Relaxed surfaces of Cd3B2O6 (R-3c)

Miller indices refer to the conventional cell with roughly a = 8.5 Å, c = 11.8 Å. A slab's termination, or an adsorbate's site, needn't be the most stable one. Unless it was free, the lattice is the bulk crystal's, which may come from another functional.

A (0001) slab (12 B, 18 Cd and 36 O atoms), relaxed in r2SCAN with the first 22 atoms held:
66
Lattice="8.4956 0 0 -4.2478 7.3574 0 0 0 25.2204" pbc="T T F"
O 0.593 3.662 11.221
B 0 4.905 11.176
O -1.373 5.013 11.221
O 0.78 6.04 11.221
Cd 3.002 0 11.614
Cd -1.501 2.6 11.614
Cd 2.747 4.758 11.614
O 5.028 1.318 12.007
O 2.875 2.345 12.007
O 4.841 3.695 12.007
B 4.248 2.452 12.052
B 0 0 13.169
O 1.373 0.108 13.214
O 7.716 1.135 13.214
O 3.655 6.115 13.214
Cd 1.246 2.452 13.607
Cd -2.747 5.052 13.607
Cd 1.501 7.21 13.607
O -0.78 3.77 14
O 1.373 4.797 14
B 0 4.905 14.045
O -0.593 6.148 14
B 0 0 7.097
O 7.125 0.168 7.159
O 0.831 1.103 7.159
O 4.787 6.086 7.159
Cd -1.121 2.243 7.774
Cd 2.865 5.265 7.774
Cd -1.744 7.207 7.774
O 1.114 4.103 8.042
O -1.252 4.341 8.042
B 0 4.905 8.04
O 0.138 6.271 8.042
O 3.385 1.387 9.218
O 5.602 2.238 9.218
B 4.248 2.452 9.173
O 3.756 3.732 9.218
Cd 5.616 0.063 9.545
Cd 1.494 2.462 9.545
Cd 5.633 4.832 9.545
B 0 0 10.029
O -0.369 1.33 10.003
O 3.281 6.373 10.003
O -2.912 7.012 10.003
O 4.617 1.123 15.217
B 4.248 2.452 15.192
O 2.912 2.797 15.217
O 5.215 3.437 15.217
Cd -1.368 2.39 15.675
Cd 2.863 4.978 15.675
Cd -1.494 7.348 15.675
B 0 0 16.048
O 7.141 0.214 16.003
O 0.863 1.066 16.003
O 4.739 6.077 16.003
O -0.138 3.539 17.179
B 0 4.905 17.18
O 1.252 5.469 17.179
O -1.114 5.707 17.179
Cd 5.369 0.209 17.446
Cd 1.744 2.603 17.446
Cd 5.63 4.545 17.446
O 3.417 1.35 18.062
O 5.618 2.284 18.062
B 4.248 2.452 18.123
O 3.708 3.723 18.062

A (01-12) slab (12 B, 18 Cd and 36 O atoms), relaxed in r2SCAN with the first 22 atoms held:
66
Lattice="6.3202 0 0 0 8.4956 0 0 0 27.7104" pbc="T T F"
O 3.869 4.841 11.83
O 0.709 7.903 11.83
Cd 1.807 5.749 12.216
Cd 4.967 6.995 12.216
B 1.645 0 12.648
B 4.805 4.248 12.648
O 1.757 1.373 12.682
O 4.917 2.875 12.682
O 5.714 5.028 13.329
O 2.554 7.716 13.329
Cd 3.825 1.246 13.855
Cd 0.664 3.002 13.855
O 1.935 5.028 14.381
O 5.095 7.716 14.381
O 5.892 1.373 15.029
O 2.732 2.875 15.029
B 6.004 0 15.062
B 2.844 4.248 15.062
Cd 5.842 5.749 15.495
Cd 2.682 6.995 15.495
O 3.78 4.841 15.88
O 0.62 7.903 15.88
O 4.5 0.986 7.194
O 1.34 3.261 7.194
B 5.44 0.08 7.638
B 2.28 4.168 7.638
Cd 2.417 1.381 7.655
Cd 5.577 2.867 7.655
O 2.164 5.513 7.652
O 5.324 7.231 7.652
O 0.326 0.617 8.167
O 3.486 3.631 8.167
Cd 4.085 5.864 8.79
Cd 0.925 6.879 8.79
O 2.569 1.161 9.878
O 5.729 3.086 9.878
O 5.959 5.467 9.945
O 2.799 7.277 9.945
B 3.295 0.03 10.249
B 0.135 4.218 10.249
Cd 0.263 1.219 10.594
Cd 3.423 3.028 10.594
O 4.473 0.185 10.927
O 1.313 4.063 10.927
O 3.176 0.185 16.783
O 0.016 4.063 16.783
Cd 1.066 1.219 17.117
Cd 4.226 3.028 17.117
B 4.354 0.03 17.461
B 1.194 4.218 17.461
O 5.081 1.161 17.832
O 1.921 3.086 17.832
O 1.69 5.467 17.765
O 4.85 7.277 17.765
Cd 3.564 5.864 18.92
Cd 0.404 6.879 18.92
O 1.003 0.617 19.543
O 4.163 3.631 19.543
B 2.209 0.08 20.072
Cd 5.233 1.381 20.056
Cd 2.072 2.867 20.056
B 5.37 4.168 20.072
O 5.485 5.513 20.058
O 2.325 7.231 20.058
O 3.149 0.986 20.516
O 6.309 3.261 20.516

A (10-14) slab (16 B, 24 Cd and 48 O atoms), relaxed in r2SCAN with the first 42 atoms held:
88
Lattice="8.4956 0 0 0 10.5887 0 0 0 25.458" pbc="T T F"
O 0.78 3.825 10.82
O 7.716 9.119 10.82
Cd 2.747 2.489 10.938
Cd 5.749 7.784 10.938
O 4.841 1.357 10.974
O 3.655 6.651 10.974
O 7.123 2.874 11.206
O 1.373 8.168 11.206
B 0 2.79 11.288
B 0 8.085 11.288
B 4.248 0.189 11.4
B 4.248 5.483 11.4
O 2.875 0.106 11.482
O 5.62 5.4 11.482
O 0.593 1.622 11.715
O 7.903 6.917 11.715
Cd 6.995 0.49 11.75
Cd 1.501 5.784 11.75
O 3.468 4.449 11.869
O 5.028 9.743 11.869
Cd 5.494 3.376 12.729
Cd 3.002 8.67 12.729
O 3.468 2.303 13.589
O 5.028 7.597 13.589
Cd 1.501 0.967 13.708
O 0.593 5.129 13.743
Cd 6.995 6.262 13.708
O 7.903 10.424 13.743
O 5.62 1.352 13.976
O 2.875 6.646 13.976
B 4.248 1.269 14.058
B 4.248 6.563 14.058
B 0 3.961 14.17
B 0 9.255 14.17
O 7.123 3.878 14.252
O 1.373 9.172 14.252
O 3.655 0.1 14.484
Cd 2.747 4.262 14.52
O 4.841 5.395 14.484
Cd 5.749 9.557 14.52
O 0.78 2.927 14.638
O 7.716 8.221 14.638
Cd 3.044 1.024 7.521
O 4.935 0.101 7.769
O 3.342 5.113 7.876
O 8.208 2.814 8.149
O 0.533 8.21 8.22
O 1.161 0.874 8.326
O 3.082 9.303 8.328
B 4.427 9.521 8.335
B 4.05 4.076 8.375
Cd 1.326 4.154 8.382
Cd 7.199 9.228 8.387
B 8.453 1.521 8.468
O 5.378 4.003 8.6
O 3.274 2.9 8.697
B 0.147 6.981 8.716
O 7.337 6.627 8.811
Cd 3.087 7.111 8.775
O 5.234 8.551 8.847
O 7.464 0.724 9.018
Cd 5.753 1.962 9.012
O 1.151 6.139 9.178
Cd 1.435 9.854 9.802
Cd 7.063 4.805 9.867
Cd 1.433 7.241 15.591
Cd 7.06 2.192 15.656
O 7.345 5.907 16.28
O 1.031 0.733 16.44
Cd 2.743 10.083 16.446
O 3.262 3.495 16.611
O 1.159 5.419 16.647
Cd 5.408 4.935 16.683
B 8.349 5.065 16.742
O 5.222 9.146 16.761
O 3.118 8.042 16.858
B 0.042 10.525 16.99
O 7.335 0.584 17.132
B 4.069 2.525 17.123
O 5.414 2.743 17.13
Cd 1.296 2.818 17.07
Cd 7.17 7.892 17.076
B 4.445 7.97 17.083
O 7.963 3.836 17.238
O 0.288 9.232 17.309
O 5.154 6.933 17.582
O 3.56 1.356 17.689
Cd 5.452 0.433 17.937

A (01-15) slab (20 B, 30 Cd and 60 O atoms), relaxed in r2SCAN with the first 44 atoms held:
110
Lattice="8.4956 0 0 4.2478 12.8938 0 0 0 26.2219" pbc="T T F"
O 7.903 2.085 11.036
Cd 5.749 3.248 11.072
O 11.371 11.02 11.054
B 4.248 11.137 11.063
O 5.028 7.295 11.439
Cd 3.002 8.669 11.405
O 5.028 10.044 11.372
Cd 1.501 1.196 11.739
B 4.248 6.201 11.747
O 3.655 2.359 11.774
O 2.875 6.318 11.756
O 5.62 1.075 12.191
B 4.248 1.191 12.201
O 4.841 5.033 12.174
Cd 6.995 6.197 12.209
O 3.468 0.098 12.509
Cd 9.742 11.617 12.542
O 7.716 10.243 12.576
Cd 2.747 4.144 12.876
O 9.089 5.308 12.911
B 8.496 9.15 12.884
O 9.868 9.266 12.893
O 7.123 4.023 13.329
B 8.496 4.14 13.338
O 7.903 7.982 13.311
Cd 5.749 9.145 13.346
O 9.275 3.047 13.646
O 0.78 0.297 13.713
Cd 7.25 1.672 13.68
Cd 9.996 7.093 14.013
O 3.655 8.256 14.048
B 4.248 12.098 14.021
O 11.371 12.215 14.03
O 4.841 10.93 14.448
O 5.62 6.972 14.466
B 4.248 7.088 14.475
Cd 6.995 12.094 14.483
Cd 5.494 4.62 14.817
O 3.468 5.995 14.783
O 3.468 3.246 14.85
B 4.248 2.153 15.158
O 5.62 2.269 15.168
Cd 11.242 10.041 15.15
O 9.089 11.205 15.185
O 1.619 2.489 7.224
O 8.047 3.874 7.167
B 8.779 2.718 7.384
Cd 6.14 2.594 7.674
Cd 1.388 0.269 7.768
O 8.036 1.597 7.784
O 5.602 11.089 8.076
O 11.75 11.661 8.059
B 4.282 10.732 8.216
O 5.326 6.244 8.365
Cd 7.309 5.422 8.455
B 4.41 5.259 8.63
O 3.89 9.471 8.616
O 4.909 3.935 8.782
O 3.076 5.376 8.78
Cd 2.86 3.01 8.978
Cd 10.219 10.401 8.975
O 5.35 1.129 9.083
B 4.27 0.311 9.331
O 2.988 0.811 9.272
Cd 5.444 8.225 9.309
O 7.453 9.034 9.485
Cd 7.283 0.326 9.71
O 8.737 11.896 9.699
B 8.436 8.165 9.814
O 9.766 8.493 9.886
O 8.095 6.825 10.046
Cd 9.985 5.78 10.181
O 7.507 4.273 10.32
Cd 6.881 11.019 10.39
O 1.276 3.511 10.497
B 8.419 3.278 10.588
O 4.879 12.3 10.678
O 3.617 0.99 15.544
B 8.572 10.011 15.634
O 7.22 9.779 15.724
Cd 1.615 2.27 15.832
O 9.484 9.016 15.902
Cd 7.006 7.509 16.041
O 8.896 6.465 16.176
O 7.225 4.797 16.336
B 8.555 5.124 16.407
Cd 5.461 0.07 16.512
O 8.255 1.394 16.523
O 9.538 4.256 16.737
B 8.473 0.085 16.891
Cd 3.052 5.064 16.913
O 5.508 12.478 16.95
O 11.641 12.161 17.139
Cd 6.772 2.889 17.247
Cd 5.636 10.28 17.244
O 5.42 7.913 17.441
O 3.586 9.355 17.44
O 4.606 3.818 17.606
B 4.085 8.031 17.592
Cd 9.682 7.868 17.767
O 3.17 7.046 17.856
B 4.214 2.557 18.006
O 2.893 2.201 18.146
O 5.241 1.629 18.163
O 8.955 11.693 18.438
Cd 2.86 0.127 18.454
Cd 10.851 10.695 18.548
B 8.213 10.571 18.838
O 6.877 10.8 18.998
O 8.945 9.416 19.055
